Relaxed structures: amorphous SiO2/HfO2 with an oxide layer of 75% Ac and 25% Cs

Each slab has the added oxide between SiO2 below and HfO2 above. Learned potentials melted, quenched and relaxed it. DFT then relaxed only its middle, for up to 12 steps.

A slab (Ac6Cs2Hf24O106Si24), relaxed in r2SCAN:
162
Lattice="10.5 0 0 0 10.5 0 0 0 31" pbc="T T F"
O 4.485 0.013 5.282
O 4.401 7.62 5.344
O 4.502 2.638 5.828
O 2.312 8.982 5.922
Si 3.951 9.093 5.88
O 3.802 5.15 6.024
Si 5.057 1.201 6.279
O 6.688 1.162 6.444
Si 4.222 6.594 6.625
O 2.048 3.235 6.656
Si 3.596 3.694 6.672
O 0.42 6.954 7.059
Si 1.615 8.083 7.131
O 8.996 0.065 7.33
O 10.227 4.294 7.281
O 4.698 9.013 7.344
O 5.656 6.439 7.367
O 2.917 7.122 7.54
O 8.428 6.353 7.557
Si 7.608 0.792 7.76
O 4.47 0.941 7.796
Si 0.862 3.185 7.756
Si 9.959 5.845 7.797
O 0.477 1.61 7.939
O 0.916 9.347 7.932
Si 10.395 0.1 8.193
O 4.059 3.789 8.22
Si 6.963 6.134 8.259
Si 5.059 10.08 8.492
O 8.03 2.126 8.631
O 6.933 4.547 8.55
O 6.671 10.283 8.659
O 1.39 3.783 9.183
Si 7.206 3.257 9.438
O 10.244 5.802 9.398
O 7.099 7.083 9.605
O 5.811 2.485 9.739
Si 4.318 3.107 9.653
O 9.999 10.405 9.763
O 4.407 9.612 9.876
O 3.248 2.051 10.148
Si 0.852 4.937 10.198
O 4.37 6.997 10.328
O 2.146 5.875 10.528
O 4.396 4.364 10.647
O 7.948 3.723 10.786
O 1.914 10.464 10.762
Si 3.683 5.718 11.02
Si 4.391 8.471 11.045
Si 0.44 9.837 10.994
Si 6.988 7.26 11.218
O 0.454 8.296 11.286
Si 2.829 1.138 11.423
O 5.942 8.447 11.623
O 0.353 4.58 11.701
Cs 7.243 0.762 11.78
O 6.599 5.804 11.781
O 8.294 7.797 12.098
Si 7.372 4.424 12.181
O 10.284 0.094 12.347
O 4.082 0.708 12.286
O 3.368 8.489 12.257
O 1.738 1.937 12.359
O 3.599 5.709 12.644
O 9.767 2.542 12.937
O 6.511 3.32 12.905
O 8.671 4.917 13.029
Si 0.385 1.406 13.087
Si 10.074 4.108 13.102
Ac 1.343 7.004 13.08
Si 8.563 8.473 13.53
O 3.971 3.39 14.147
Si 4.108 5.01 14.06
Ac 4.428 9.903 14.236
O 0.479 4.513 14.345
O 9.912 8.205 14.267
O 7.482 9.351 14.251
O 5.597 5.363 14.449
O 0.656 1.113 14.607
Hf 6.066 3.21 14.923
O 5.881 1.249 15.029
O 2.264 8.193 14.991
O 2.933 5.516 15.082
O 8.038 3.113 15.335
Ac 2.276 2.933 15.827
O 3.003 0.522 16.012
Ac 0.603 9.718 16.136
Cs 7.11 6.758 16.436
Hf 2.611 6.881 16.58
O 5.252 9.395 16.585
Ac 7.36 0.184 16.738
O 5.214 3.76 16.715
Hf 9.093 3.176 16.963
O 9.769 1.139 17.224
O 4.257 6.418 17.504
O 1.149 6.106 17.608
O 2.392 8.658 17.589
O 9.076 8.915 17.597
Hf 3.824 10.146 17.677
O 8.817 4.894 17.958
O 7.637 2.485 18.059
O 0.333 3.223 18.22
O 2.972 3.458 18.249
Hf 4.571 4.674 18.327
O 1.861 0.569 18.616
O 4.611 1.166 18.779
Hf 0.01 5.215 19.09
Hf 10.45 1.326 19.191
O 7.328 10.36 19.276
O 6.929 7.529 19.387
O 6.111 4.96 19.494
Hf 8.467 8.728 19.462
O 4.432 9.123 19.456
Hf 2.967 2.029 19.686
Hf 7.624 3.705 19.696
Ac 1.897 8.528 19.945
O 10.491 7.059 20.109
O 3.605 6.15 20.271
O 10.117 10.066 20.291
O 9.248 2.387 20.384
Hf 5.694 0.368 20.468
O 8.972 5.006 20.539
Hf 5.253 7.478 20.476
O 6.305 2.458 20.602
O 1.101 4.439 20.668
O 1.265 1.727 20.886
O 3.82 3.443 20.909
O 3.703 0.81 21.263
O 6.138 9.143 21.443
O 8.799 8.296 21.535
Hf 2.765 5.026 21.773
O 3.277 8.336 21.829
Hf 10.453 3.161 21.933
Hf 9.988 6.564 22.195
O 5.899 6.785 22.307
Hf 5.254 3.014 22.359
Hf 9.872 9.997 22.418
O 6.087 0.984 22.471
O 1.542 6.354 22.616
Hf 2.446 1.263 22.851
O 9.635 4.688 22.897
Hf 7.308 8.306 22.932
O 9.594 1.52 22.994
O 1.693 3.191 23.023
O 4.327 4.815 23.125
O 7.115 3.395 23.189
O 1.16 10.318 23.154
O 0.074 8.229 23.402
Hf 2.165 8.387 23.406
O 8.25 9.986 23.55
O 8.371 6.728 23.638
O 4.162 2.006 23.675
Hf 5.201 0.071 24.088
Hf 7.883 1.644 24.109
Hf 4.969 6.528 24.148
O 3.282 10.12 24.106
Hf 8.008 4.771 24.323
O 5.767 8.599 24.258
O 3.215 7.26 24.65
O 6.354 5.53 25.122
O 8.606 3.115 25.228
O 6.441 0.952 25.279

A slab (Ac6Cs2Hf24O106Si24), relaxed in r2SCAN:
162
Lattice="10.5 0 0 0 10.5 0 0 0 30" pbc="T T F"
O 0.985 2.749 5.27
O 1.237 5.369 5.396
O 4.037 5.784 5.468
O 2.121 0.061 5.644
O 10.129 0.573 5.644
O 2.299 7.861 5.621
O 9.185 4.072 5.852
Si 2.515 6.272 5.944
O 8.583 8.67 5.949
Si 1.067 1.28 5.979
O 7.373 2.01 6.032
Si 0.334 4.105 5.967
O 6.572 4.59 5.955
O 6.233 7.219 6.015
Si 5.492 5.781 6.281
Si 7.741 3.559 6.483
Si 1.964 9.177 6.519
O 6.373 9.893 6.488
Si 7.108 8.425 6.648
Si 9.562 9.841 6.557
Si 7.122 0.737 7.047
O 0.416 9.106 7.069
O 1.441 1.63 7.548
O 8.574 0.166 7.574
O 0.587 4.054 7.567
O 2.531 6.176 7.562
O 5.068 5.57 7.842
O 2.905 9.26 7.845
O 7.752 3.458 8.139
O 3.155 3.699 8.112
O 7.347 8.009 8.207
O 6.284 1.317 8.303
Si 1.657 3.068 8.284
Si 3.575 5.255 8.396
Si 6.821 2.594 9.168
Si 2.939 9.001 9.407
O 1.592 8.155 9.741
O 9.442 8.375 9.743
O 1.2 2.832 9.791
O 5.542 3.385 9.783
Si 7.802 8.426 9.767
O 3.416 5.639 9.94
O 4.242 8.142 9.916
O 2.822 10.441 10.183
O 7.13 9.829 10.263
O 7.626 1.916 10.421
Si 0.274 8.513 10.61
Si 4.206 6.749 10.807
O 7.564 7.416 11.016
O 0.351 10.088 11.046
Si 6.829 0.681 11.175
O 5.224 1.215 11.168
Si 4.881 2.862 11.213
Si 1.66 2.996 11.312
O 3.271 3.236 11.289
O 5.59 6.069 11.254
Si 1.831 0.107 11.457
O 8.45 5.108 11.846
Si 7.133 6.118 11.907
O 0.62 4.031 11.996
O 0.595 7.726 12.027
O 1.6 1.558 12.097
O 3.286 7.126 12.093
O 5.558 3.569 12.445
O 2.432 9.587 12.595
O 7.109 0.445 12.735
Si 9.63 4.311 12.77
Si 2.045 7.958 12.793
O 9.026 2.97 13.345
O 6.814 6.235 13.499
Ac 5.08 9.842 13.9
Cs 3.163 4.712 14.038
O 10.145 5.295 13.978
Cs 9.804 0.082 14.185
Ac 6.759 2.77 14.341
O 2.141 7.681 14.318
O 4.694 1.481 14.681
O 6.839 8.513 15.311
Hf 6.84 6.557 15.447
Si 10.121 5.446 15.608
O 8.785 6.28 15.98
O 4.273 9.665 16.035
O 7.616 1.497 16.212
O 1.068 5.971 16.164
O 4.899 6.411 16.166
O 10.172 4.012 16.427
O 6.592 4.549 16.423
Ac 2.806 7.887 16.644
Ac 3.331 1.212 16.804
O 1.235 9.928 16.755
O 3.389 3.833 16.938
Ac 6.99 9.891 17.372
Hf 1.488 4.529 17.678
Hf 4.839 5.014 17.663
Ac 8.319 3.119 17.767
O 1.269 2.593 18.176
O 5.226 0.89 18.325
O 2.942 5.989 18.278
O 5.563 8.212 18.333
Hf 0.25 9.686 18.416
O 9.283 0.671 18.497
O 9.263 8.243 18.499
O 5.826 3.541 18.877
O 0.224 5.675 18.912
O 1.749 8.295 19.111
O 2.047 0.393 19.315
O 5.284 5.872 19.614
O 8.083 4.971 19.65
Hf 9.162 6.748 19.822
O 2.162 4.278 19.953
Hf 1.802 2.321 20.078
Hf 1.916 6.23 20.135
O 7.108 10.174 20.125
Hf 5.449 0.959 20.245
Hf 5.464 7.917 20.167
Hf 8.947 0.535 20.48
Hf 6.394 4.464 20.468
O 4.297 9.747 20.506
O 0.018 9.834 20.548
Hf 2.304 9.435 20.655
O 7.146 2.263 20.842
O 7.321 7.336 20.831
O 3.753 2.045 20.868
O 0.001 2.067 20.879
O 3.465 7.44 20.904
O 0.257 7.158 20.964
O 1.961 0.691 22.525
O 5.47 0.695 22.523
O 8.971 0.694 22.518
O 1.959 5.943 22.527
O 5.468 5.948 22.523
O 8.966 5.947 22.529
O 1.964 3.215 22.725
O 5.466 3.219 22.715
O 8.965 3.222 22.716
O 1.974 8.468 22.722
O 5.473 8.471 22.713
O 8.976 8.469 22.721
Hf 0.213 2.101 23.008
Hf 3.716 2.104 23.01
Hf 7.218 2.103 23.004
Hf 0.223 7.352 23.015
Hf 3.723 7.355 23.008
Hf 7.223 7.354 23.009
Hf 1.965 4.687 24.11
Hf 5.468 4.689 24.104
Hf 8.965 4.687 24.11
Hf 1.974 9.937 24.11
Hf 5.475 9.937 24.105
Hf 8.976 9.94 24.106
O 0.217 0.726 24.479
O 3.719 0.728 24.478
O 7.227 0.728 24.474
O 0.211 3.535 24.537
O 3.719 3.539 24.535
O 7.215 3.538 24.533
O 0.217 5.976 24.487
O 3.715 5.979 24.476
O 7.214 5.98 24.482
O 0.227 8.784 24.542
O 3.729 8.787 24.537
O 7.222 8.787 24.535

A slab (Ac6Cs2Hf24O106Si24), relaxed in r2SCAN:
162
Lattice="10.5 0 0 0 10.5 0 0 0 30" pbc="T T F"
O 5.09 1.649 5.387
O 2.459 2.173 5.403
O 3.092 10.142 5.37
O 7.808 2.2 5.652
O 2.63 7.328 5.677
Si 3.602 1.123 5.872
O 6.095 4.151 5.914
O 10.441 2.784 5.967
O 9.418 0.23 6.13
Si 6.279 2.517 6.104
O 2.141 4.635 6.06
O 0.182 6.115 6.122
Si 3.26 8.761 6.22
Si 1.507 3.139 6.299
Si 9.194 1.832 6.428
O 4.846 8.746 6.443
Si 1.749 6.162 6.453
O 8.343 5.433 6.559
O 9.32 8.074 6.687
Si 6.777 5.261 6.904
O 6.265 6.781 6.859
O 7.219 9.412 6.982
Si 9.443 6.507 7.058
Si 8.832 9.543 7.083
Si 6.088 8.315 7.349
O 3.617 1.126 7.503
O 6.202 2.205 7.703
O 2.619 8.9 7.698
O 1.699 2.822 7.894
O 8.988 1.961 8.053
O 1.749 6.509 8.06
O 6.53 4.688 8.404
Si 3.077 2.262 8.53
O 4.138 3.494 8.63
O 9.324 9.931 8.582
O 9.465 6.393 8.69
Si 5.746 3.326 8.781
Si 2.61 7.685 8.772
O 5.972 8.357 8.982
O 3.969 6.852 9.086
Si 9.195 0.897 9.301
Si 5.394 7.224 9.902
O 3.051 1.52 9.98
O 7.761 0.909 10.086
O 6.798 6.431 10.218
Si 8.508 6.563 10.163
O 2.157 8.169 10.243
O 10.41 1.137 10.267
O 6.103 3.016 10.291
O 8.88 8.036 10.777
Si 6.708 1.676 11.002
O 5.392 0.699 11.141
Si 3.822 1.014 11.345
O 4.739 7.814 11.275
O 8.813 5.516 11.425
Si 3.219 8.405 11.438
O 3.23 9.986 11.707
Ac 0.808 0.978 12.439
O 7.206 2.183 12.408
Si 9.22 8.358 12.359
O 3.323 1.887 12.557
Cs 4.603 4.563 12.618
O 0.247 7.785 12.591
O 0.136 3.14 12.848
O 2.784 7.67 12.81
O 9.149 9.852 12.923
O 1.632 5.42 13.062
Si 8.52 5.74 13.051
O 8.238 7.35 13.217
Si 1.388 6.996 13.415
Si 0.564 4.334 13.767
O 7.346 4.929 13.811
O 9.816 5.413 13.976
Ac 7.695 1.102 14.324
O 1.762 10.261 14.364
Ac 3.856 9.131 14.723
O 1.398 7.296 15.001
O 1.099 3.98 15.246
O 5.958 10.207 15.234
O 9.788 1.226 15.496
Si 7.179 4.571 15.453
O 5.547 4.551 15.606
O 7.92 3.152 15.792
O 4.991 7.409 15.981
Ac 0.433 9.624 16.057
Cs 3.327 2.106 16.189
O 7.799 5.77 16.388
Ac 0.827 5.648 16.877
O 2.769 9.449 16.869
Hf 4.888 5.796 17.123
Ac 6.731 8.98 17.11
Hf 9.415 2.136 17.244
O 3.16 4.789 17.562
O 8.173 0.672 17.705
O 0.457 0.878 17.853
O 6.184 4.463 18.188
O 8.781 7.638 18.205
O 8.948 3.996 18.265
O 0.912 7.831 18.255
O 0.94 3.713 18.377
O 6.183 7.001 18.377
Hf 7.921 5.785 18.494
O 3.727 7.172 18.497
O 5.892 0.283 18.708
Hf 2.671 8.817 18.738
O 2.765 0.391 19.23
Hf 2.701 4.054 19.475
Hf 7.795 0.448 19.718
Hf 0.684 0.636 19.82
O 9.461 1.94 19.839
O 4.182 2.623 19.767
Hf 10.133 7.864 19.803
O 9.502 9.793 19.794
O 9.493 5.864 19.909
Hf 5.782 3.854 20.002
Hf 10.244 3.917 19.985
Hf 4.566 0.529 20.105
O 4.258 5.281 20.137
Hf 5.091 7.16 20.055
O 4.2 9.001 20.21
O 1.493 5.317 20.42
O 1.338 9.122 20.415
O 6.768 2.109 20.49
O 1.488 2.449 20.482
O 6.816 5.662 20.462
O 6.95 9.267 20.51
O 0.248 0.443 22.09
O 5.498 0.438 22.102
O 0.244 3.938 22.09
O 5.494 3.933 22.104
O 0.246 7.44 22.092
O 5.495 7.429 22.103
O 2.777 0.438 22.286
O 8.026 0.436 22.295
O 2.773 3.942 22.288
O 8.02 3.933 22.303
O 2.775 7.44 22.288
O 8.024 7.435 22.298
Hf 1.66 2.189 22.569
Hf 6.909 2.183 22.59
Hf 1.659 5.69 22.572
Hf 6.909 5.684 22.59
Hf 1.66 9.19 22.572
Hf 6.912 9.185 22.585
Hf 4.244 0.436 23.682
Hf 9.501 0.437 23.681
Hf 4.242 3.937 23.684
Hf 9.501 3.934 23.682
Hf 4.242 7.436 23.684
Hf 9.499 7.436 23.682
O 0.296 2.189 24.047
O 0.295 5.687 24.048
O 0.294 9.191 24.047
O 3.097 2.188 24.099
O 5.539 2.183 24.062
O 8.354 2.183 24.115
O 3.097 5.69 24.103
O 5.54 5.682 24.062
O 8.355 5.687 24.112
O 3.096 9.188 24.106
O 5.538 9.186 24.053
O 8.353 9.187 24.112

A slab (Ac6Cs2Hf24O106Si24), relaxed in r2SCAN:
162
Lattice="10.5 0 0 0 10.5 0 0 0 30" pbc="T T F"
O 4.387 8.602 5.184
O 2.157 7.042 5.324
O 7.006 9.18 5.349
O 1.742 9.541 5.402
O 4.971 0.527 5.595
O 9.665 8.575 5.612
Si 2.89 8.423 5.76
Si 5.517 9.542 5.901
O 5.868 2.868 6.039
O 10.315 5.756 6.004
O 10.125 0.453 6.132
O 2.182 4.626 6.064
O 7.888 6.806 6.108
O 8.047 4.34 6.209
Si 8.16 8.385 6.183
Si 0.329 9.527 6.222
O 3.144 2.26 6.347
Si 1.388 6 6.302
Si 4.702 1.822 6.506
O 0.4 2.81 6.523
Si 8.85 5.644 6.673
Si 1.938 3.24 6.827
Si 7.188 3.207 6.931
Si 9.874 1.693 7.104
O 8.286 2.009 7.086
O 3.113 8.473 7.377
O 5.635 9.435 7.514
O 1.496 6.551 7.833
O 8.072 8.752 7.777
O 0.643 9.047 7.76
O 4.987 1.571 8.098
O 8.966 5.626 8.296
Si 1.843 8.073 8.301
O 1.97 3.516 8.412
O 6.578 3.609 8.4
O 10.328 1.296 8.588
Si 6.776 9.222 8.641
Si 5.463 2.68 9.192
O 6.051 8.105 9.572
O 7.328 10.432 9.567
O 4.164 3.432 9.799
Si 9.245 5.016 9.825
O 2.064 8.32 9.826
O 9.604 3.396 9.896
Si 2.557 3.654 9.884
Si 0.055 2.045 10.05
O 6.008 1.918 10.508
O 1.598 2.49 10.534
O 0.002 5.76 10.512
O 2.424 5.026 10.703
O 7.953 5.336 10.786
Si 6.705 0.525 10.939
Si 5.468 8.272 11.058
O 10.254 0.936 11.19
Si 2.334 8.438 11.4
O 5.681 9.85 11.448
O 3.929 8.102 11.519
Si 1.194 5.64 11.623
O 6.216 7.101 11.896
O 1.871 9.896 11.909
Si 7.677 6.275 12.098
O 1.56 7.203 12.091
O 8.786 7.47 12.107
O 7.58 0.875 12.226
Si 0.508 0.227 12.492
Cs 3.658 1.676 12.779
O 1.025 4.919 13.005
O 10.089 9.498 13.007
Si 8.985 8.417 13.423
O 7.55 5.632 13.543
O 0.914 1.232 13.638
O 7.534 9.154 13.688
Si 7.312 0.332 13.761
O 5.846 0.434 14.382
Ac 5.343 7.717 14.412
O 8.441 0.858 14.749
O 9.35 7.596 14.746
O 3.136 8.37 14.704
Ac 1.145 6.704 14.877
Ac 10.138 2.482 15.624
Hf 8.198 5.452 15.649
O 10.19 5.002 15.657
Cs 5.117 3.274 15.769
O 7.912 3.598 15.814
O 6.079 6.037 15.928
O 5.412 8.714 16.545
Ac 3.252 9.85 16.705
Ac 7.268 10.306 16.804
O 1.888 1.63 17.066
O 1.927 7.449 17.082
O 5.161 0.94 17.456
O 9.24 1.142 17.485
O 8.31 6.267 17.57
Ac 5.569 6.872 18.176
Hf 1.933 2.074 18.936
O 0.058 3.198 18.938
O 3.84 3.152 18.95
O 0.041 8.508 18.949
O 3.643 8.56 18.863
Hf 1.904 7.344 18.997
O 7.406 8.343 18.968
O 7.194 0.49 19.097
O 7.156 2.944 19.088
Hf 9.067 7.055 19.194
Hf 5.377 1.631 19.293
Hf 8.971 1.672 19.332
O 3.171 5.885 19.458
O 3.3 0.68 19.58
O 0.438 6.035 19.588
O 0.568 0.79 19.753
O 5.652 5.368 20.162
O 8.654 5.471 20.398
Hf 3.849 4.379 20.523
Hf 7.136 4.178 20.63
Hf 0.024 4.341 20.551
Hf 3.853 9.507 20.624
Hf 0.05 9.602 20.64
Hf 7.167 9.552 20.591
O 8.872 0.232 20.831
O 5.465 0.253 20.794
O 1.921 3.428 20.918
O 1.928 8.541 20.974
O 5.395 2.982 21.118
O 8.973 3.011 21.094
O 8.949 8.209 21.084
O 5.45 8.267 21.072
O 0.179 4.223 22.734
O 3.68 4.223 22.736
O 7.181 4.22 22.735
O 0.187 9.474 22.73
O 3.686 9.469 22.731
O 7.181 9.472 22.733
O 0.18 1.697 22.928
O 3.683 1.695 22.921
O 7.178 1.694 22.926
O 0.177 6.946 22.929
O 3.68 6.944 22.932
O 7.185 6.942 22.923
Hf 1.931 2.812 23.214
Hf 5.429 2.814 23.216
Hf 8.929 2.812 23.216
Hf 1.93 8.06 23.214
Hf 5.433 8.06 23.215
Hf 8.93 8.062 23.214
Hf 0.182 0.225 24.314
Hf 3.683 0.224 24.313
Hf 7.179 0.227 24.317
Hf 0.176 5.475 24.32
Hf 3.677 5.474 24.321
Hf 7.181 5.476 24.318
O 1.934 1.37 24.738
O 5.428 1.375 24.744
O 8.928 1.375 24.743
O 1.928 4.179 24.69
O 5.427 4.182 24.691
O 8.928 4.182 24.69
O 1.924 6.621 24.744
O 5.433 6.623 24.742
O 8.926 6.627 24.749
O 1.935 9.429 24.685
O 5.434 9.432 24.688
O 8.934 9.435 24.682

A slab (Ac6Cs2Hf24O106Si24), relaxed in r2SCAN:
162
Lattice="10.5 0 0 0 10.5 0 0 0 30" pbc="T T F"
O 1.002 2.716 5.248
O 2.104 0.169 5.311
O 2.278 7.878 5.27
O 9.487 4.816 5.366
O 1.642 5.239 5.377
O 3.65 2.209 5.514
O 10.461 9.365 5.573
Si 0.465 4.179 5.791
Si 2.14 1.703 5.863
Si 1.547 9.244 5.852
O 7.857 9.764 5.919
O 6.905 5.936 6.014
O 4.192 6.049 5.956
Si 2.596 6.413 5.975
O 9.032 7.354 5.956
O 5.622 3.816 6.113
Si 8.516 5.862 6.227
O 6.033 1.217 6.285
Si 9.152 8.893 6.385
Si 4.952 2.414 6.461
Si 5.515 5.344 6.628
Si 6.982 0.121 6.987
O 0.287 3.91 7.381
O 2.01 1.713 7.499
O 2.138 6.531 7.53
O 1.738 9.137 7.456
O 8.753 5.523 7.791
O 6.092 9.52 7.817
O 8.085 0.843 7.971
O 4.447 2.524 8.012
O 9.304 9.105 8.02
O 5.449 5.414 8.264
O 3.814 0.083 8.379
Si 2.284 7.912 8.352
Si 3.244 1.565 8.541
Si 9.769 4.477 8.481
O 3.886 8.082 8.601
O 8.845 3.165 8.844
Si 4.805 9.402 8.788
Si 9.117 10.466 8.858
O 10.437 5.019 9.808
Si 5.663 5.126 9.817
O 2.478 1.962 9.881
O 1.678 7.908 9.898
Si 7.911 2.889 10.129
O 6.721 3.971 10.089
O 9.783 0.154 10.208
O 5.522 9.795 10.243
O 7.357 1.388 10.325
O 4.872 1.869 10.73
O 4.297 4.874 10.748
O 6.019 6.482 10.685
Si 5.937 0.761 10.929
Si 9.85 4.673 11.288
O 8.901 3.295 11.372
Si 2.11 7.837 11.503
O 3.642 7.336 11.569
Si 4.738 6.199 11.745
Ac 3.114 2.849 11.911
O 9 5.833 11.892
O 0.688 4.232 12.107
Cs 8.017 8.459 12.123
O 2.156 9.284 12.267
O 1.156 6.838 12.371
O 6.325 0.527 12.504
Cs 9.938 1.065 13.056
Si 1.15 5.401 13.216
O 5.254 5.833 13.181
O 3.872 0.6 13.316
O 2.655 4.968 13.504
O 5.127 2.813 13.57
Si 5.396 1.221 13.709
Ac 7.511 5.04 13.677
Si 2.805 9.886 13.672
O 0.05 5.213 14.39
O 3.681 8.798 14.501
O 1.667 0.061 14.551
O 7.723 7.012 14.647
O 6.094 0.853 15.085
O 1.429 2.897 15.524
Ac 4.128 4.777 15.472
O 6.65 4.463 15.851
Si 3.688 8.394 16.096
Hf 0.301 4.335 16.25
O 4.636 7.123 16.294
O 2.105 8.248 16.494
O 2 5.385 16.589
Ac 2.236 1.106 16.687
Ac 6.882 2.295 16.825
Ac 7.403 7.023 16.886
O 9.921 6.132 16.991
O 9.346 3.009 17.069
O 4.052 9.702 17.072
O 4.196 2.733 17.173
O 8.47 9.245 17.427
Hf 1.144 6.901 17.546
O 0.754 4.077 18.574
O 6.124 4.003 18.734
O 0.471 0.833 18.76
O 5.678 8.248 18.84
O 5.731 0.932 18.874
O 0.252 8.281 18.874
Hf 9.821 2.704 19.023
Hf 9.387 9.81 18.951
Hf 4.474 9.796 19.072
O 8.382 1.203 19.164
Hf 4.522 2.817 19.164
O 3.192 1.189 19.315
O 2.154 6.473 19.311
O 7.78 6.398 19.636
O 3.343 3.996 20.145
O 8.647 3.674 20.228
O 2.796 9.348 20.153
Hf 1.542 4.638 20.328
Hf 6.965 4.67 20.395
O 8.036 9.47 20.407
Hf 1.629 0.757 20.485
Hf 6.92 0.817 20.524
Hf 6.717 7.828 20.461
Hf 1.366 7.924 20.506
O 0.682 2.62 20.819
O 5.828 2.617 20.943
O 0.335 9.755 20.997
O 5.538 9.806 20.964
O 0.406 6.196 21.082
O 5.647 6.196 21.066
O 1.605 0.957 22.638
O 6.852 0.953 22.626
O 1.608 4.454 22.645
O 6.855 4.46 22.628
O 1.605 7.95 22.638
O 6.853 7.951 22.633
O 4.325 0.945 22.826
O 9.581 0.955 22.828
O 4.33 4.448 22.835
O 9.582 4.452 22.832
O 4.329 7.946 22.832
O 9.58 7.953 22.826
Hf 0.198 2.703 23.126
Hf 5.441 2.697 23.11
Hf 0.199 6.203 23.123
Hf 5.447 6.198 23.12
Hf 0.196 9.702 23.117
Hf 5.443 9.698 23.115
Hf 2.861 0.945 24.223
Hf 8.108 0.952 24.212
Hf 2.864 4.445 24.228
Hf 8.108 4.452 24.215
Hf 2.861 7.944 24.223
Hf 8.111 7.952 24.215
O 1.569 2.697 24.601
O 4.013 2.692 24.645
O 6.816 2.704 24.577
O 9.256 2.701 24.647
O 1.569 6.204 24.6
O 6.818 6.203 24.594
O 9.258 6.204 24.641
O 1.569 9.702 24.589
O 4.012 9.694 24.648
O 6.817 9.708 24.584
O 9.258 9.702 24.64
O 4.012 6.194 24.65

A slab (Ac6Cs2Hf24O106Si24), relaxed in r2SCAN:
162
Lattice="10.5 0 0 0 10.5 0 0 0 30" pbc="T T F"
O 3.56 4.599 5.183
O 1.228 3.155 5.386
O 6.222 5.467 5.437
O 5.62 2.829 5.509
O 1.014 5.761 5.536
O 0.452 0.403 5.78
Si 5.069 4.354 5.83
Si 2.032 4.522 5.835
O 6.392 0.08 5.894
O 8.871 6.285 5.851
O 6.923 8.059 5.958
O 0.21 8.219 6.041
Si 7.275 6.494 6.192
Si 0.953 1.858 6.347
Si 10.4 6.647 6.337
Si 6.131 1.59 6.461
Si 10.399 9.663 6.713
Si 7.186 9.444 6.773
O 8.786 9.761 6.884
O 2.431 1.623 6.956
O 7.603 1.926 7.021
O 10.278 2.245 7.401
O 4.848 4.446 7.436
O 2.263 4.556 7.447
O 5.017 1.381 7.615
O 8.531 4.134 7.776
O 7.056 6.276 7.784
Si 8.781 2.547 7.908
O 0.083 6.417 7.947
Si 3.51 1.493 8.149
O 0.661 9.747 8.159
O 6.623 9.384 8.308
Si 3.548 4.322 8.406
Si 7.683 5.137 8.715
O 3.064 0.186 8.958
O 3.448 2.837 9.053
O 8.688 1.909 9.382
Si 10.058 6.735 9.426
Si 1.501 10.387 9.403
O 6.724 4.292 9.718
O 3.691 5.293 9.67
O 8.783 5.8 9.722
O 9.546 8.251 9.704
Si 5.958 9.299 9.787
O 1.018 1.307 10.05
O 4.641 8.372 10.118
O 5.706 0.238 10.383
O 0.833 6.422 10.382
O 7.044 8.355 10.576
O 1.438 9.289 10.562
O 0.621 3.863 10.758
Si 8.493 1.451 10.906
Si 8.555 8.704 10.907
O 8.601 10.333 11.126
Si 4.08 5.063 11.23
Si 0.76 2.32 11.326
Si 6.734 3.837 11.316
Si 1.094 5.245 11.441
O 7.142 2.205 11.453
O 5.014 3.743 11.546
O 5.01 6.261 11.745
Si 4.57 7.836 11.668
O 9.737 1.964 11.835
O 2.633 4.992 12
O 2.966 7.678 11.985
Si 1.94 8.924 12.046
Ac 4.455 1.212 12.123
O 8.912 7.814 12.22
O 7.485 4.665 12.373
O 1.836 2.348 12.5
O 2.708 10.135 12.736
O 0.266 5.733 12.782
O 5.234 8.695 12.835
O 0.751 8.365 12.982
Si 10.103 7.232 13.167
Cs 8.445 0.396 14.265
O 5.191 0.862 14.381
Cs 6.763 6.096 14.489
Ac 1.619 3.855 14.726
O 9.626 7.155 14.675
Ac 3.804 9.277 14.823
O 1.435 9.803 15.345
O 2.716 2.045 15.473
O 10.485 2.071 15.904
O 3.79 4.495 16.018
O 7.521 3.003 16.073
O 2.925 7.172 16.093
Ac 5.095 2.362 16.336
Hf 1.497 0.849 16.506
Ac 0.521 7.884 16.523
O 0.228 4.631 16.771
Hf 9.163 3.107 17.027
O 3.483 10.494 16.976
Hf 3.47 5.812 17.44
O 0.332 10.099 17.773
O 5.166 6.36 18.394
O 9.647 6.802 18.401
O 9.038 1.679 18.531
O 1.829 6.814 18.455
O 2.127 1.715 18.601
O 5.482 3.48 18.63
O 2.406 4.437 18.714
O 9.029 4.223 18.759
Hf 0.4 5.132 18.768
Hf 3.486 0.274 18.909
O 5.438 0.597 18.853
Hf 9.793 10.412 19.413
O 8.224 9.097 19.578
O 3.368 9.013 19.731
Hf 5.56 5.079 19.986
Ac 5.815 8.527 20.064
Hf 5.713 2.188 20.213
Hf 2.352 3.002 20.209
Hf 9.174 7.431 20.179
O 0.344 8.805 20.211
Hf 8.968 2.83 20.287
O 0.439 3.68 20.286
Hf 2.073 7.598 20.285
O 7.098 3.778 20.555
O 7.257 6.555 20.621
O 0.054 1.157 20.736
O 7.462 1.222 20.742
O 3.772 1.307 20.712
O 4.168 3.817 20.709
O 0.393 6.294 20.717
O 3.903 6.531 20.739
O 2.092 2.423 22.377
O 5.595 2.426 22.374
O 9.086 2.429 22.378
O 2.108 7.672 22.37
O 5.602 7.675 22.37
O 9.094 7.677 22.376
O 2.101 5.145 22.569
O 5.601 5.147 22.572
O 9.101 5.151 22.579
O 2.097 10.397 22.566
O 5.601 10.4 22.565
O 9.099 10.399 22.568
Hf 0.348 1.013 22.859
Hf 3.849 1.014 22.854
Hf 7.349 1.018 22.857
Hf 0.353 6.26 22.859
Hf 3.853 6.263 22.856
Hf 7.349 6.266 22.862
Hf 2.099 3.676 23.962
Hf 5.598 3.677 23.962
Hf 9.096 3.678 23.966
Hf 2.103 8.925 23.954
Hf 5.602 8.928 23.954
Hf 9.1 8.929 23.959
O 0.343 2.381 24.332
O 3.848 2.383 24.329
O 7.342 2.384 24.334
O 0.358 7.631 24.326
O 3.856 7.633 24.327
O 7.346 7.636 24.334
O 0.353 4.823 24.392
O 3.847 4.826 24.387
O 7.347 4.827 24.391
O 0.351 10.072 24.385
O 3.85 10.076 24.379
O 7.352 10.078 24.382
